Relaxed structures from a DFT study of an N dangling bond (backed by three Ga) near the interface of Al2O3 on Al0.25Ga0.75N(0001)

They can include metastable forms and reference structures, such as a clean host or a free molecule. Learned potentials proposed many of the starting structures, and made any amorphous part.

A reaction's end (Al71Ga56H6N75O79), relaxed in r2SCAN:
287
Lattice="11.4785 0 0 -0.4415 11.47 0 -0.3357 -0.4538 23.5157" pbc="T T T"
N 3.501 0.886 0.017
N 5.582 3.179 0.04
N 8.738 2.396 0.143
N 2.532 3.995 0.128
N 10.954 4.784 0.116
N 7.843 5.498 0.07
N 0.802 10.082 0.061
N 4.712 6.291 0.207
N 6.919 8.591 0.187
N 6.543 0.163 0.314
N 0.396 1.645 0.29
N 1.737 7.074 0.276
N 10.04 7.839 0.325
N 3.948 9.329 0.255
N 9.119 10.919 0.328
Al 5.184 1.457 0.725
Ga 7.357 3.719 0.681
Ga 2.212 2.176 0.759
Ga 10.487 2.994 0.773
Ga 4.33 4.464 0.771
Ga 1.223 5.249 0.809
Ga 9.57 5.994 0.809
Ga 6.541 6.762 0.785
Al 3.487 7.574 0.846
Ga 0.356 8.344 0.849
Ga 2.566 10.623 0.759
Ga 10.959 11.308 0.84
Al 8.29 0.719 0.878
Ga 8.665 9.087 0.901
Al 5.667 9.836 0.86
N 5.176 1.389 2.672
N 2.166 2.169 2.726
N 10.52 2.964 2.719
N 7.402 3.721 2.685
N 4.319 4.489 2.73
N 6.524 6.796 2.74
N 3.397 7.557 2.733
N 5.662 9.891 2.747
N 2.552 10.667 2.723
N 8.244 0.68 2.759
N 1.242 5.3 2.761
N 9.615 6.008 2.764
N 0.395 8.3 2.792
N 8.725 9.086 2.817
N 10.948 11.357 2.776
Al 6.506 0.181 3.34
Al 3.452 0.927 3.346
Ga 5.643 3.19 3.319
Ga 3.87 9.362 3.347
Ga 0.373 1.689 3.361
Ga 8.736 2.471 3.358
Ga 2.553 3.977 3.354
Ga 10.953 4.744 3.385
Ga 7.834 5.498 3.357
Ga 4.753 6.282 3.353
Al 1.684 7.041 3.376
Ga 10.07 7.802 3.382
Ga 6.952 8.576 3.406
Ga 0.813 10.105 3.405
Ga 9.16 10.885 3.401
N 6.525 0.175 5.24
N 3.412 0.891 5.261
N 0.318 1.717 5.318
N 8.788 2.472 5.316
N 5.649 3.211 5.279
N 2.548 3.975 5.304
N 10.932 4.702 5.344
N 7.815 5.54 5.311
N 4.798 6.312 5.311
N 1.668 7.032 5.274
N 10.038 7.835 5.333
N 3.843 9.384 5.299
N 0.832 10.12 5.35
N 6.992 8.559 5.357
N 9.173 10.834 5.352
Ga 8.288 0.677 5.928
Ga 5.182 1.426 5.903
Ga 2.104 2.187 5.946
Al 10.509 2.954 5.949
Ga 7.42 3.73 5.917
Ga 4.325 4.504 5.891
Ga 9.609 6.022 5.92
Al 6.534 6.803 5.908
Ga 3.432 7.578 5.915
Ga 0.35 8.321 5.939
Al 8.738 9.081 5.932
Ga 5.637 9.865 5.914
Al 2.557 10.627 5.928
Ga -0.085 -0.087 5.962
Ga 1.226 5.252 5.953
N 4.277 4.493 7.832
N 6.539 6.805 7.795
N 8.759 9.094 7.827
N 2.574 10.604 7.827
N -0.052 -0.054 7.92
N 8.291 0.703 7.886
N 5.167 1.443 7.854
N 2.065 2.225 7.924
N 10.504 2.901 7.86
N 7.446 3.697 7.87
N 1.257 5.223 7.928
N 9.624 6.009 7.862
N 3.438 7.621 7.868
N 0.353 8.312 7.887
N 5.59 9.873 7.862
Ga 5.635 3.234 8.438
Ga 4.764 6.297 8.411
Ga 6.968 8.615 8.439
Ga 6.508 0.19 8.502
Ga 3.402 0.919 8.51
Al 0.337 1.686 8.541
Al 8.755 2.445 8.463
Al 2.579 3.967 8.477
Ga 10.912 4.717 8.505
Ga 7.846 5.521 8.466
Ga 1.685 7.051 8.507
Ga 10.063 7.79 8.506
Al 3.862 9.376 8.471
Ga 0.814 10.092 8.535
Ga 9.2 10.881 8.499
N 8.783 2.464 10.348
N 4.773 6.279 10.33
N 5.611 3.27 10.374
N 2.66 3.979 10.388
N 7.818 5.535 10.414
N 6.944 8.695 10.372
N 3.861 9.413 10.367
N 9.219 10.882 10.445
N 6.467 0.203 10.464
N 3.374 0.889 10.48
N 0.309 1.68 10.491
N 10.882 4.695 10.477
N 1.699 7.028 10.48
N 10.068 7.758 10.452
N 0.856 10.044 10.5
Ga 7.413 3.714 10.914
Ga 1.242 5.199 10.886
Ga 5.13 1.513 11.027
Al 10.464 2.928 11.044
Al 4.39 4.562 10.981
Ga 6.509 6.862 10.955
Ga 3.501 7.597 10.971
Ga 8.752 9.106 10.997
Al 5.602 9.905 10.987
Ga 8.286 0.681 11.065
Ga 2.091 2.228 11.061
Ga 0.345 8.257 11.142
Al 2.559 10.598 11.11
Ga -0.055 -0.185 11.182
Ga 9.546 6.008 11.17
H 8.317 0.685 12.599
O 7.346 3.367 12.748
O 4.751 4.768 12.74
O 1.171 4.991 12.717
O 6.603 7.336 12.721
O 5.346 9.901 12.726
O 4.741 2.027 12.845
O 3.878 7.476 12.774
O 9.071 8.96 12.819
O 10.414 2.975 12.869
O 2.598 10.786 12.906
O 1.876 2.424 12.982
O 9.01 6.106 13.002
O 0.239 7.878 13.044
O -0.241 10.725 12.985
Al 5.698 3.392 13.618
Al 8.162 7.644 13.55
Al 8.769 2.85 13.746
Al 0.522 3.562 13.664
Al 5.327 8.285 13.692
Al 3.992 6.029 13.798
Al 0.842 6.375 13.777
Al 4.177 10.729 13.825
Al 10.577 9.192 13.944
Al 3.324 2.172 13.98
Al 1.146 11.161 14.18
O 8.693 1.281 14.623
O -0.358 5.354 14.591
O 2.409 6.176 14.648
O 6.968 8.56 14.746
O 5.546 0.401 14.809
O 4.146 3.552 14.829
Al 9.339 5.702 14.789
O 5.107 6.77 14.913
O 4.247 9.303 14.86
O 3.096 0.701 14.994
O 0.439 0.809 15.044
O 9.61 7.603 14.976
O 6.689 2.913 15.078
O 9.037 3.95 15.052
O 0.758 9.659 15.118
O 9.477 10.193 15.115
Al 10.171 0.446 15.255
Al 7.045 1.088 15.431
O 0.871 3.357 15.397
O 7.529 5.849 15.509
Al 8.001 9.546 15.839
Al 6.515 7.232 16.004
Al 7.501 4.138 16.173
Al 4.51 0.761 16.347
Al -0.111 4.745 16.322
Al 2.356 6.362 16.416
O 7.262 11.011 16.405
Al 0.563 1.926 16.542
Al 4.348 3.876 16.571
Al 4.032 9.037 16.551
O 2.516 8.111 16.731
O 10.321 1.276 16.781
O 9.748 5.702 16.809
Al 0.997 9.13 16.771
O 0.743 6.143 16.878
Al 9.656 7.483 16.891
O 6.147 1.345 17.031
O 7.99 8.164 16.966
O 3.817 2.278 17.118
O 5.931 4.428 17.211
O 5.315 7.955 17.212
O 3.277 5.132 17.275
O 10.815 8.787 17.288
O 3.95 10.668 17.292
O -0.211 3.41 17.537
O 8.489 3.71 17.659
Al 7.156 0.296 17.927
Al 9.619 2.396 17.94
O 1.513 1.315 17.977
O 1.572 9.817 18.365
Al 9.066 5.264 18.541
O 8.486 1.126 18.623
Al 3.273 2.241 18.798
O 9.725 7.149 18.856
Al 5.065 7.587 18.931
Al 5.886 4.555 19.03
Al 10.262 9.188 18.967
Al 1.508 -0.079 19.098
O 5.895 10.719 19.091
O 2.115 3.601 19.161
Al 2.928 5.23 19.232
O 8.661 10.012 19.16
Al 4.077 10.578 19.212
O -0.644 10.912 19.183
Al 0.288 3.406 19.31
O 4.648 5.925 19.287
O 3.742 8.736 19.258
O 1.686 6.568 19.355
Al 9.816 0.361 19.526
O 3.395 0.537 19.472
O 10.576 2.06 19.482
O 4.793 3.196 19.519
O 10.628 4.864 19.457
O 7.513 5.15 19.549
Al 1.945 8.372 19.523
Al -0.185 6.582 19.685
Al 7.097 9.606 19.719
O 6.489 8.011 19.797
O 0.12 8.435 19.951
O 1.569 -0.329 21.024
O 9.173 0.462 21.217
O 6.713 2.015 21.216
O 0.595 3.671 21.164
O 3.058 5.048 21.164
O 3.976 10.537 21.19
O 2.045 8.597 21.344
H 10.606 2.098 21.365
O 3.399 2.218 21.427
Al 5.223 2.864 21.405
O 5.787 4.688 21.42
O 10.803 6.297 21.448
Al 3.178 0.387 21.546
O 8.905 3.813 21.452
Al 7.575 5.062 21.496
O 7.215 9.659 21.493
O 8.007 6.848 21.601
O 4.813 7.562 21.597
O 10.005 9.195 21.611
Al 0.464 9.52 21.622
Al 10.581 4.485 21.717
Al 8.337 2.045 21.755
Al 2.252 3.581 21.764
Al 6.61 7.987 21.751
Al 4.468 5.819 21.857
Al 3.665 8.929 21.904
Al 9.616 7.462 22.013
Al 8.722 10.379 22.025
H 10.512 2.171 22.096
H 6.235 -0.309 22.804
H 0.104 1.117 22.792
H 1.366 6.641 22.77

A reaction's end (Al71Ga56H6N75O79), relaxed in HSE06:
287
Lattice="11.4785 0 0 -0.4415 11.47 0 -0.3357 -0.4538 23.5157" pbc="T T T"
N 3.485 0.879 0.016
N 5.566 3.177 0.047
N 2.518 3.991 0.119
N 10.939 4.793 0.138
N 7.833 5.495 0.077
N 0.799 10.079 0.069
N 8.716 2.4 0.162
N 4.702 6.287 0.211
N 6.915 8.595 0.191
N 6.53 0.162 0.325
N 0.342 1.678 0.292
N 1.727 7.074 0.292
N 10.031 7.843 0.335
N 3.944 9.324 0.259
N 9.112 10.922 0.329
Al 5.167 1.456 0.732
Ga 2.18 2.174 0.743
Ga 7.336 3.719 0.692
Ga 10.459 3.007 0.787
Ga 4.31 4.461 0.77
Ga 1.216 5.248 0.815
Ga 9.557 6.002 0.822
Ga 6.53 6.765 0.785
Ga 2.562 10.617 0.763
Ga 10.95 11.324 0.833
Al 8.278 0.717 0.887
Al 3.478 7.57 0.854
Ga 0.347 8.344 0.863
Ga 8.658 9.096 0.904
Al 5.659 9.835 0.867
N 5.162 1.391 2.677
N 2.15 2.167 2.717
N 10.501 2.972 2.733
N 7.386 3.724 2.694
N 4.304 4.488 2.731
N 6.513 6.798 2.741
N 3.389 7.558 2.741
N 2.543 10.666 2.725
N 8.234 0.681 2.766
N 1.231 5.298 2.768
N 9.601 6.013 2.775
N 0.384 8.302 2.803
N 8.715 9.089 2.821
N 5.651 9.889 2.753
N 10.939 11.36 2.772
Al 6.494 0.181 3.341
Al 3.436 0.927 3.344
Ga 5.627 3.192 3.323
Ga 0.357 1.694 3.36
Ga 8.72 2.474 3.365
Ga 2.542 3.973 3.354
Ga 10.94 4.748 3.393
Ga 7.82 5.501 3.363
Ga 4.744 6.281 3.355
Al 1.674 7.04 3.381
Ga 10.058 7.806 3.389
Ga 6.944 8.576 3.409
Ga 3.86 9.364 3.351
Ga 0.803 10.109 3.408
Ga 9.153 10.886 3.403
N 6.515 0.177 5.243
N 3.399 0.893 5.261
N 0.306 1.719 5.319
N 8.774 2.474 5.322
N 5.637 3.212 5.282
N 2.538 3.974 5.305
N 7.804 5.542 5.316
N 4.788 6.312 5.313
N 1.659 7.032 5.28
N 10.028 7.837 5.339
N 3.834 9.384 5.302
N 10.921 4.706 5.351
N 6.982 8.56 5.36
N 0.821 10.123 5.351
N 9.165 10.837 5.354
Ga 8.279 0.678 5.929
Ga 5.17 1.427 5.902
Ga 2.091 2.189 5.948
Al 10.498 2.955 5.949
Ga 7.407 3.732 5.921
Ga 4.314 4.504 5.893
Ga 9.597 6.025 5.926
Al 6.524 6.804 5.912
Ga 3.424 7.579 5.917
Ga 0.342 8.324 5.941
Al 8.728 9.083 5.935
Ga 5.626 9.867 5.914
Al 2.547 10.628 5.928
Ga 11.384 -0.083 5.965
Ga 1.217 5.251 5.955
N 4.268 4.495 7.834
N 6.53 6.806 7.8
N 8.75 9.098 7.831
N 2.564 10.606 7.827
N -0.06 -0.052 7.922
N 8.281 0.705 7.887
N 5.157 1.444 7.853
N 2.056 2.226 7.925
N 10.496 2.904 7.861
N 7.434 3.7 7.873
N 1.248 5.225 7.93
N 9.614 6.011 7.866
N 3.43 7.621 7.87
N 0.345 8.314 7.888
N 5.583 9.876 7.862
Ga 5.624 3.234 8.44
Ga 4.755 6.297 8.414
Ga 6.958 8.618 8.438
Ga 6.498 0.191 8.501
Ga 3.393 0.92 8.509
Al 0.328 1.688 8.543
Al 8.746 2.448 8.46
Al 2.57 3.969 8.479
Ga 10.904 4.717 8.505
Ga 7.838 5.523 8.469
Ga 1.677 7.052 8.508
Ga 10.055 7.792 8.506
Al 3.855 9.377 8.467
Ga 0.807 10.093 8.536
Ga 9.192 10.886 8.501
N 8.775 2.471 10.343
N 4.768 6.278 10.334
N 5.602 3.27 10.375
N 2.652 3.979 10.39
N 7.809 5.537 10.417
N 6.937 8.699 10.372
N 3.853 9.414 10.363
N 9.214 10.885 10.447
N 6.46 0.207 10.462
N 3.367 0.89 10.478
N 0.303 1.682 10.494
N 10.873 4.699 10.476
N 1.693 7.028 10.48
N 10.06 7.76 10.452
N 0.849 10.043 10.501
Ga 7.404 3.716 10.915
Ga 1.233 5.199 10.887
Ga 5.123 1.512 11.023
Al 10.457 2.933 11.04
Al 4.383 4.561 10.984
Ga 6.502 6.868 10.957
Ga 3.495 7.598 10.967
Ga 8.747 9.108 10.997
Al 5.593 9.909 10.985
Ga 8.281 0.689 11.056
Ga 2.085 2.229 11.062
Ga 0.339 8.254 11.143
Al 2.553 10.6 11.107
Ga -0.059 -0.184 11.182
Ga 9.537 6.012 11.171
H 8.316 0.715 12.596
O 7.337 3.366 12.747
O 4.741 4.76 12.75
O 1.156 4.987 12.716
O 6.604 7.353 12.721
O 5.331 9.914 12.724
O 4.74 2.017 12.842
O 3.884 7.484 12.768
O 9.075 8.962 12.818
O 10.408 2.976 12.866
O 2.591 10.784 12.902
O 1.881 2.423 12.985
O 9.004 6.118 13.005
O 0.239 7.87 13.043
O -0.238 10.727 12.987
Al 5.692 3.378 13.622
Al 8.162 7.652 13.552
Al 8.76 2.854 13.746
Al 0.517 3.557 13.659
Al 5.327 8.302 13.688
Al 4.004 6.044 13.789
Al 0.841 6.369 13.781
Al 4.165 10.743 13.832
Al 10.581 9.191 13.943
Al 3.329 2.154 13.98
Al 1.145 11.144 14.184
O 8.704 1.285 14.623
O -0.367 5.357 14.589
O 2.42 6.162 14.636
O 6.974 8.568 14.746
O 5.559 0.401 14.813
O 4.157 3.517 14.841
Al 9.334 5.714 14.794
O 5.11 6.787 14.909
O 4.253 9.312 14.862
O 3.118 0.672 14.984
O 9.025 3.964 15.045
O 9.599 7.611 14.984
O 0.458 0.796 15.067
O 6.699 2.911 15.078
O 0.751 9.635 15.113
O 9.488 10.201 15.109
Al 10.182 0.451 15.257
Al 7.058 1.086 15.431
O 0.854 3.354 15.391
O 7.524 5.859 15.529
Al 8.019 9.547 15.828
Al 6.517 7.248 16
Al 7.5 4.144 16.171
Al -0.111 4.753 16.316
Al 4.53 0.748 16.352
Al 2.371 6.343 16.405
O 7.284 11.013 16.398
Al 4.04 9.027 16.549
Al 0.566 1.933 16.555
Al 4.354 3.85 16.582
O 2.533 8.092 16.713
O 10.326 1.294 16.776
O 9.751 5.707 16.812
O 0.746 6.164 16.837
Al 0.995 9.081 16.757
Al 9.647 7.487 16.908
O 6.164 1.333 17.031
O 7.989 8.183 16.972
O 3.824 2.255 17.131
O 5.93 4.411 17.223
O 5.319 7.947 17.219
O 3.267 5.102 17.281
O 10.809 8.792 17.3
O 3.967 10.655 17.298
O -0.19 3.425 17.537
O 8.489 3.718 17.652
Al 7.176 0.282 17.922
Al 9.609 2.401 17.932
O 1.529 1.31 17.994
O 1.569 9.776 18.341
Al 9.068 5.261 18.543
O 8.496 1.111 18.632
Al 3.252 2.223 18.803
O 9.72 7.146 18.858
Al 5.072 7.582 18.939
Al 5.883 4.545 19.043
Al 10.29 9.223 18.979
Al 1.552 -0.119 19.081
O 5.918 10.704 19.084
O 2.098 3.586 19.209
Al 2.927 5.214 19.239
O 8.696 10.034 19.216
Al 4.103 10.56 19.212
O -0.617 10.943 19.209
Al 0.259 3.419 19.321
O 4.647 5.92 19.289
O 1.675 6.551 19.341
O 3.744 8.727 19.262
O 3.417 0.515 19.468
O 10.532 2.112 19.464
O 4.776 3.197 19.529
O 10.623 4.876 19.459
Al 1.953 8.35 19.527
Al 9.85 0.416 19.56
O 7.52 5.122 19.57
Al -0.198 6.582 19.689
Al 7.123 9.604 19.724
O 6.492 8.019 19.808
O 0.127 8.428 19.961
O 1.246 10.977 20.983
H 0.203 1.631 21.22
O 6.703 2.011 21.227
O 0.545 3.652 21.199
O 3.054 5.033 21.168
O 4.01 10.505 21.195
O 9.269 0.534 21.284
H 0.544 0.972 21.269
O 3.387 2.189 21.424
Al 5.209 2.858 21.411
O 5.785 4.677 21.426
O 2.063 8.496 21.36
Al 3.212 0.347 21.545
O 8.928 3.775 21.485
Al 7.577 5.044 21.512
O 10.788 6.299 21.455
O 7.243 9.669 21.496
O 8.002 6.838 21.611
O 4.828 7.546 21.603
O 10.022 9.19 21.627
Al 0.494 9.447 21.634
Al 2.233 3.563 21.747
Al 10.57 4.495 21.749
Al 8.317 2.043 21.781
Al 6.618 7.993 21.758
Al 4.465 5.808 21.861
Al 3.67 8.9 21.907
Al 9.605 7.464 22.024
Al 8.75 10.398 22.023
H 6.223 -0.315 22.817
H -0.012 1.207 22.792
H 1.369 6.647 22.789

A reaction's end (Al71Ga56H6N75O79), relaxed in HSE06:
287
Lattice="11.4785 0 0 -0.4415 11.47 0 -0.3357 -0.4538 23.5157" pbc="T T T"
N 3.484 0.879 0.016
N 5.565 3.177 0.046
N 2.517 3.991 0.118
N 10.938 4.793 0.138
N 7.833 5.495 0.077
N 0.799 10.078 0.069
N 8.716 2.4 0.162
N 4.702 6.287 0.211
N 6.915 8.595 0.191
N 6.53 0.162 0.325
N 0.341 1.678 0.292
N 1.726 7.073 0.292
N 10.03 7.843 0.334
N 3.943 9.323 0.259
N 9.112 10.922 0.329
Al 5.166 1.456 0.732
Ga 2.18 2.174 0.742
Ga 7.336 3.719 0.692
Ga 10.459 3.007 0.787
Ga 4.309 4.46 0.77
Ga 1.215 5.248 0.815
Ga 9.556 6.002 0.822
Ga 6.53 6.765 0.784
Ga 2.562 10.617 0.763
Ga 10.95 11.324 0.832
Al 8.278 0.717 0.886
Al 3.478 7.57 0.854
Ga 0.347 8.344 0.863
Ga 8.657 9.096 0.904
Al 5.658 9.834 0.867
N 5.162 1.391 2.677
N 2.149 2.167 2.716
N 10.5 2.972 2.733
N 7.386 3.724 2.693
N 4.304 4.488 2.731
N 6.512 6.797 2.74
N 3.389 7.558 2.741
N 2.542 10.665 2.725
N 8.234 0.68 2.765
N 1.23 5.298 2.767
N 9.6 6.013 2.774
N 0.384 8.302 2.802
N 8.714 9.089 2.821
N 5.651 9.889 2.753
N 10.939 11.36 2.772
Al 6.494 0.181 3.341
Al 3.436 0.927 3.344
Ga 5.627 3.191 3.323
Ga 0.356 1.694 3.36
Ga 8.72 2.474 3.365
Ga 2.541 3.973 3.354
Ga 10.939 4.748 3.393
Ga 7.819 5.5 3.362
Ga 4.743 6.281 3.355
Al 1.673 7.04 3.381
Ga 10.058 7.806 3.389
Ga 6.943 8.576 3.409
Ga 3.859 9.364 3.35
Ga 0.803 10.109 3.407
Ga 9.152 10.886 3.403
N 6.515 0.177 5.243
N 3.399 0.893 5.26
N 0.306 1.719 5.319
N 8.774 2.474 5.322
N 5.637 3.212 5.282
N 2.537 3.974 5.305
N 7.803 5.541 5.316
N 4.788 6.312 5.313
N 1.658 7.032 5.279
N 10.028 7.836 5.339
N 3.833 9.384 5.302
N 10.92 4.706 5.35
N 6.982 8.56 5.359
N 0.82 10.123 5.351
N 9.165 10.836 5.354
Ga 8.278 0.678 5.929
Ga 5.17 1.427 5.902
Ga 2.09 2.189 5.948
Al 10.498 2.955 5.949
Ga 7.407 3.732 5.921
Ga 4.314 4.504 5.893
Ga 9.597 6.024 5.925
Al 6.524 6.804 5.912
Ga 3.423 7.579 5.916
Ga 0.341 8.324 5.94
Al 8.728 9.083 5.935
Ga 5.626 9.866 5.914
Al 2.546 10.628 5.928
Ga 11.383 -0.084 5.965
Ga 1.217 5.251 5.955
N 4.267 4.494 7.834
N 6.53 6.806 7.799
N 8.749 9.098 7.83
N 2.564 10.605 7.827
N -0.06 -0.053 7.922
N 8.281 0.704 7.887
N 5.157 1.444 7.853
N 2.055 2.226 7.925
N 10.495 2.903 7.861
N 7.434 3.7 7.873
N 1.248 5.225 7.93
N 9.614 6.011 7.866
N 3.43 7.621 7.869
N 0.345 8.313 7.888
N 5.582 9.876 7.861
Ga 5.624 3.234 8.439
Ga 4.755 6.297 8.414
Ga 6.957 8.617 8.438
Ga 6.498 0.191 8.501
Ga 3.393 0.92 8.509
Al 0.327 1.688 8.543
Al 8.746 2.448 8.46
Al 2.57 3.968 8.479
Ga 10.903 4.717 8.505
Ga 7.837 5.522 8.468
Ga 1.677 7.052 8.507
Ga 10.054 7.792 8.505
Al 3.854 9.377 8.467
Ga 0.806 10.093 8.536
Ga 9.192 10.886 8.5
N 8.775 2.47 10.343
N 4.767 6.278 10.334
N 5.602 3.27 10.375
N 2.651 3.979 10.389
N 7.809 5.537 10.417
N 6.936 8.699 10.371
N 3.853 9.414 10.363
N 9.214 10.884 10.447
N 6.46 0.206 10.461
N 3.366 0.89 10.477
N 0.302 1.681 10.494
N 10.873 4.699 10.475
N 1.693 7.028 10.48
N 10.06 7.76 10.452
N 0.849 10.043 10.5
Ga 7.403 3.716 10.915
Ga 1.233 5.199 10.887
Ga 5.122 1.512 11.023
Al 10.457 2.932 11.04
Al 4.382 4.561 10.984
Ga 6.502 6.867 10.957
Ga 3.495 7.598 10.967
Ga 8.746 9.108 10.997
Al 5.592 9.909 10.985
Ga 8.28 0.688 11.056
Ga 2.084 2.228 11.062
Ga 0.339 8.254 11.142
Al 2.552 10.6 11.106
Ga -0.06 -0.185 11.181
Ga 9.536 6.012 11.171
H 8.316 0.715 12.596
O 7.336 3.365 12.746
O 4.74 4.76 12.749
O 1.156 4.986 12.715
O 6.603 7.353 12.72
O 5.33 9.914 12.724
O 4.74 2.017 12.842
O 3.884 7.484 12.768
O 9.074 8.962 12.818
O 10.407 2.976 12.866
O 2.59 10.784 12.902
O 1.881 2.423 12.985
O 9.003 6.117 13.005
O 0.238 7.87 13.042
O -0.239 10.726 12.987
Al 5.692 3.378 13.622
Al 8.161 7.652 13.551
Al 8.759 2.854 13.746
Al 0.517 3.557 13.659
Al 5.326 8.302 13.688
Al 4.004 6.044 13.789
Al 0.841 6.368 13.78
Al 4.164 10.743 13.832
Al 10.58 9.19 13.943
Al 3.328 2.153 13.979
Al 1.144 11.143 14.184
O 8.704 1.285 14.622
O -0.367 5.357 14.588
O 2.42 6.162 14.635
O 6.973 8.568 14.745
O 5.559 0.401 14.813
O 4.156 3.517 14.841
Al 9.334 5.714 14.793
O 5.109 6.787 14.909
O 4.252 9.312 14.861
O 3.119 0.671 14.984
O 9.025 3.963 15.044
O 9.599 7.611 14.984
O 0.458 0.795 15.067
O 6.699 2.911 15.077
O 0.751 9.635 15.113
O 9.488 10.201 15.109
Al 10.182 0.451 15.256
Al 7.058 1.086 15.43
O 0.853 3.353 15.39
O 7.524 5.859 15.529
Al 8.018 9.546 15.828
Al 6.517 7.247 16
Al 7.5 4.144 16.17
Al -0.111 4.753 16.315
Al 4.531 0.747 16.352
Al 2.37 6.343 16.405
O 7.284 11.013 16.397
Al 4.04 9.027 16.549
Al 0.566 1.933 16.555
Al 4.354 3.85 16.582
O 2.532 8.091 16.712
O 10.326 1.294 16.776
O 9.75 5.707 16.811
O 0.746 6.163 16.836
Al 0.995 9.081 16.757
Al 9.647 7.487 16.907
O 6.164 1.333 17.031
O 7.988 8.183 16.971
O 3.824 2.255 17.13
O 5.929 4.411 17.223
O 5.319 7.947 17.218
O 3.266 5.101 17.28
O 10.808 8.791 17.299
O 3.967 10.655 17.297
O -0.19 3.425 17.537
O 8.489 3.718 17.652
Al 7.176 0.282 17.921
Al 9.609 2.401 17.932
O 1.529 1.31 17.993
O 1.569 9.776 18.341
Al 9.068 5.261 18.543
O 8.496 1.111 18.632
Al 3.252 2.223 18.803
O 9.72 7.145 18.857
Al 5.072 7.582 18.939
Al 5.883 4.544 19.042
Al 10.29 9.223 18.979
Al 1.552 -0.119 19.08
O 5.918 10.704 19.084
O 2.098 3.586 19.209
Al 2.927 5.213 19.239
O 8.696 10.033 19.215
Al 4.103 10.56 19.212
O -0.617 10.943 19.209
Al 0.259 3.418 19.321
O 4.647 5.92 19.288
O 1.675 6.551 19.341
O 3.744 8.727 19.261
O 3.416 0.514 19.467
O 10.532 2.112 19.464
O 4.776 3.197 19.528
O 10.623 4.876 19.458
Al 1.953 8.349 19.527
Al 9.85 0.416 19.56
O 7.519 5.121 19.57
Al -0.198 6.582 19.689
Al 7.123 9.603 19.724
O 6.492 8.019 19.808
O 0.127 8.428 19.961
O 1.246 10.976 20.983
H 0.199 1.63 21.218
O 6.702 2.011 21.227
O 0.544 3.652 21.199
O 3.054 5.033 21.168
O 4.01 10.504 21.195
O 9.268 0.533 21.284
H 0.544 0.973 21.27
O 3.386 2.189 21.423
Al 5.209 2.858 21.41
O 5.784 4.676 21.426
O 2.062 8.495 21.36
Al 3.211 0.347 21.545
O 8.927 3.775 21.485
Al 7.576 5.044 21.512
O 10.788 6.299 21.454
O 7.243 9.668 21.496
O 8.002 6.838 21.611
O 4.828 7.546 21.603
O 10.021 9.19 21.627
Al 0.494 9.447 21.634
Al 2.233 3.563 21.747
Al 10.57 4.495 21.749
Al 8.317 2.043 21.781
Al 6.617 7.993 21.758
Al 4.465 5.808 21.861
Al 3.67 8.9 21.907
Al 9.605 7.464 22.024
Al 8.75 10.398 22.023
H 6.223 -0.316 22.817
H -0.012 1.208 22.792
H 1.368 6.647 22.788
